Relaxed surfaces of ErFeC (P42/mmc)

Miller indices refer to the conventional cell with roughly a = 3.7 Å, c = 6.7 Å. A slab's termination, or an adsorbate's site, needn't be the most stable one. Unless it was free, the lattice is the bulk crystal's, which may come from another functional.

A (102) slab (20 C, 20 Er and 20 Fe atoms, net moment 0.7 μB), relaxed in r2SCAN with the first 24 atoms held:
60
Lattice="7.3809 0 0 0 10.0249 0 0 0 26.518" pbc="T T F"
C 1.845 4.591 11.386
C 5.536 4.591 11.386
Er 0 0.726 12.635
Er 3.69 0.726 12.635
Fe 1.845 3.232 12.635
Fe 5.536 3.232 12.635
Er 0 5.738 12.635
Er 3.69 5.738 12.635
C 0 8.245 12.635
Fe 1.845 8.245 12.635
C 3.69 8.245 12.635
Fe 5.536 8.245 12.635
C 1.845 1.874 13.883
C 5.536 1.874 13.883
Fe 1.845 0.515 15.132
Fe 5.536 0.515 15.132
Er 0 3.021 15.132
Er 3.69 3.021 15.132
C 0 5.528 15.132
Fe 1.845 5.528 15.132
C 3.69 5.528 15.132
Fe 5.536 5.528 15.132
Er 0 8.034 15.132
Er 3.69 8.034 15.132
Fe 1.846 8.622 7.581
Fe 5.534 8.621 7.581
Er 0 1.132 7.764
Er 3.69 1.132 7.763
Fe 1.845 3.526 7.819
Fe 5.535 3.526 7.822
C 0 3.552 7.77
C 3.691 3.553 7.769
Er 0 5.985 7.775
Er 3.691 5.986 7.773
C 1.845 7.225 8.766
C 5.534 7.224 8.767
C -0.001 0.875 10.141
Fe 1.845 0.879 10.087
C 3.69 0.875 10.14
Fe 5.536 0.877 10.085
Fe 1.846 5.904 10.097
Fe 5.534 5.906 10.1
Er 0 8.418 10.14
Er 3.689 8.419 10.14
Er 3.69 3.392 10.239
Er 7.38 3.393 10.24
C 1.769 9.248 16.477
C 5.519 9.391 16.554
C 5.546 6.559 16.673
Fe 1.843 2.884 17.464
Er 3.616 0.443 17.558
Er 7.375 0.546 17.554
C 3.679 2.85 17.586
C 0 2.901 17.58
Fe 5.528 2.877 17.601
Er 0.06 5.306 17.579
Er 3.681 5.323 17.588
Fe 5.929 7.99 17.593
Fe 1.285 8.018 17.771
C 1.88 6.573 18.395

A (101) slab (32 C, 32 Er and 32 Fe atoms), relaxed in r2SCAN:
96
Lattice="8.5592 0 0 2.1944 13.3191 0 0 0 28.2472" pbc="T T F"
Fe 4.017 8.469 7.97
Fe 3.051 11.075 8.077
Er 9.395 8.638 8.534
Er 4.028 1.881 8.639
Er 2.517 5.149 8.565
Er 7.714 11.9 8.639
Fe 6.314 9.13 9.115
C 10.034 10.912 9.092
C 6.079 0.83 9.217
C 4.561 4.149 9.232
C 3.006 7.502 9.157
C 5.488 10.807 9.176
C 7.343 7.574 9.314
Fe 4.769 12.52 9.262
C 1.929 0.932 9.351
Fe 1.156 2.615 9.376
C 8.964 4.32 9.383
Fe 8.398 6.068 9.532
Er 6.764 3.209 9.995
Er 5.206 6.471 10.027
Er 10.5 13.26 10.025
Er 3.487 9.763 10.335
Fe 1.964 7.039 10.671
Fe 9.152 10.554 10.762
Fe 5.356 0.487 10.895
Fe 3.821 3.827 10.918
Er 7.776 7.886 11.736
Er 6.205 11.161 11.688
Er 2.44 1.156 11.751
Er 0.858 4.416 11.797
Fe 6.453 5.116 12.45
C 1.39 6.801 12.419
C 8.395 10.173 12.415
C 0.287 0.128 12.469
C 4.558 0.118 12.547
Fe 8.042 1.79 12.476
C 7.238 3.448 12.478
C 5.659 6.788 12.473
Fe 3.292 11.793 12.544
C 3.01 3.459 12.57
Fe 4.899 8.461 12.568
C 4.103 10.129 12.61
Er 5.135 2.433 13.316
Er 3.544 5.787 13.301
Er 8.912 12.441 13.252
Er 1.938 9.105 13.35
Fe 9.181 6.45 14.062
Fe 7.603 9.785 14.068
Fe 2.189 3.062 14.168
Fe 5.961 13.047 14.162
Er 0.873 0.407 14.881
Er 7.826 3.725 14.929
Er 6.235 7.079 14.915
Er 4.653 10.391 14.979
C 9.462 12.702 15.621
Fe 6.47 1.051 15.662
C 8.36 6.054 15.66
C 6.811 9.395 15.683
Fe 10.273 11.039 15.687
C 1.42 2.712 15.811
C 5.711 2.725 15.758
Fe 4.917 4.396 15.781
C 4.132 6.064 15.753
Fe 3.327 7.722 15.754
C 2.523 9.384 15.762
C 5.169 12.659 15.815
Er 1.953 5.097 16.434
Er 3.594 1.627 16.494
Er 8.93 8.356 16.479
Er 7.359 11.67 16.542
Fe 7.549 5.686 17.312
Fe 6.013 9.025 17.335
Fe 4.411 12.278 17.468
Fe 0.847 2.473 17.559
Er 10.076 13.068 17.897
Er 6.164 3.042 18.203
Er 4.606 6.303 18.235
Er 3.064 9.571 18.206
Fe 2.972 3.445 18.699
C 2.406 5.192 18.847
C 4.027 1.939 18.917
Fe 1.655 6.897 18.854
C 9.441 8.581 18.88
C 6.81 5.363 18.998
C 5.291 8.682 19.013
Fe 8.795 10.312 18.968
Fe 5.055 0.382 19.117
C 8.364 2.01 19.073
C 3.531 11.919 19.139
C 8.073 12.023 19.052
Er 7.343 7.631 19.591
Er 5.849 10.932 19.591
Er 1.975 0.875 19.696
Er 8.853 4.363 19.666
Fe 1.957 11.756 20.155
Fe 7.355 1.045 20.263

A (103) slab (24 C, 24 Er and 24 Fe atoms), relaxed in r2SCAN with the first 26 atoms held:
72
Lattice="7.3809 0 0 3.6904 12.9844 0 0 0 26.8488" pbc="T T F"
Fe 1.845 1.971 11.496
Fe 5.536 1.971 11.496
Er 3.69 4.43 11.978
Er 7.381 4.43 11.978
C 1.845 0.398 12.46
C 5.536 0.398 12.46
C 3.69 6.89 12.46
Fe 5.536 6.89 12.46
C 7.381 6.89 12.46
Fe 9.226 6.89 12.46
Er 3.69 9.349 12.942
Er 7.381 9.349 12.942
Fe 5.536 11.809 13.424
Fe 9.226 11.809 13.424
Er 3.69 1.284 13.906
Er 7.381 1.284 13.906
Fe 1.845 3.743 14.388
C 3.69 3.743 14.388
Fe 5.536 3.743 14.388
C 7.381 3.743 14.388
C 5.536 10.235 14.388
C 9.226 10.235 14.388
Er 3.69 6.203 14.87
Er 7.381 6.203 14.87
Fe 5.536 8.662 15.353
Fe 9.226 8.662 15.353
Fe 5.537 8.312 7.699
Er 3.76 10.748 8.263
Er 7.311 10.749 8.263
Fe 5.536 0.023 8.72
C 3.688 0.088 8.72
C 7.383 0.088 8.72
C 5.536 6.833 8.698
Fe 1.845 0.071 8.786
Er 3.749 2.464 9.184
Er 7.322 2.464 9.184
Fe 1.845 4.942 9.513
Fe 5.536 5.129 9.457
Er 3.72 7.526 10.092
Er 7.352 7.526 10.092
C 1.845 3.355 10.308
Fe 9.226 10.011 10.421
C 5.536 3.526 10.451
C 3.686 9.98 10.516
Fe 5.536 9.975 10.511
C 7.385 9.981 10.516
C 1.846 6.145 10.772
Er 3.698 12.439 11.115
Er 7.373 12.439 11.115
Er 3.683 11.178 15.734
Er 7.388 11.178 15.733
C 1.846 4.488 16.076
C 3.686 0.653 16.333
Fe 5.536 0.658 16.337
C 7.385 0.652 16.333
Fe 1.845 0.622 16.427
C 5.536 7.107 16.398
C 9.226 7.278 16.541
Er 3.72 3.108 16.757
Er 7.352 3.107 16.757
Fe 1.845 5.691 17.335
Fe 5.536 5.504 17.393
Er 3.749 8.169 17.665
Er 7.323 8.169 17.665
C 3.688 10.545 18.129
C 7.383 10.545 18.128
Fe 5.536 10.61 18.129
Fe 9.226 10.562 18.063
C 5.536 3.8 18.151
Er 7.451 12.869 18.586
Er 11.001 12.869 18.586
Fe 5.537 2.321 19.149

A (001) slab (16 C, 16 Er and 16 Fe atoms, net moment 0.1 μB), relaxed in r2SCAN:
48
Lattice="5.2191 0 0 0 10.4381 0 0 0 28.8478" pbc="T T F"
Er 0.069 0.018 7.809
Er 2.463 7.63 7.9
Fe 2.726 10.324 9.248
Fe 5.071 7.88 9.307
C 1.284 9.105 9.29
C 4.083 1.159 9.357
Fe 0.149 2.517 9.432
C 3.726 6.625 9.501
C 1.362 3.924 9.614
Fe 2.504 5.266 9.888
Er 2.685 2.438 10.934
Er 5.142 5.287 10.954
Er 0.03 10.381 11.142
Er 2.577 7.963 11.177
Fe 2.569 5.192 12.428
C 3.896 3.902 12.622
C 1.319 1.3 12.738
Fe 0.001 2.604 12.697
C 1.292 6.513 12.715
Fe 0.014 7.832 12.831
Fe 2.617 10.431 12.826
C 3.932 9.132 12.857
Er 2.652 2.597 14.356
Er 5.173 5.209 14.351
Er 0.042 0.013 14.492
Er 2.564 7.839 14.497
Fe 0.007 2.617 16.022
C 1.323 3.916 15.991
Fe 2.623 5.215 16.017
C 3.928 1.309 16.109
C 3.902 6.535 16.133
Fe 2.61 0.005 16.15
C 1.287 9.146 16.225
Fe 5.179 7.856 16.42
Er 2.64 2.667 17.706
Er 5.187 5.084 17.671
Er 0.075 0.172 17.914
Er 2.533 7.761 17.893
Fe 5.113 7.782 18.96
C 3.972 9.124 19.233
C 1.117 6.423 19.347
Fe 2.758 0.092 19.415
C 1.474 1.45 19.491
Fe 2.462 5.167 19.541
Fe 0.116 2.724 19.599
C 3.894 3.943 19.558
Er 5.072 5.418 20.947
Er 2.679 2.592 21.038
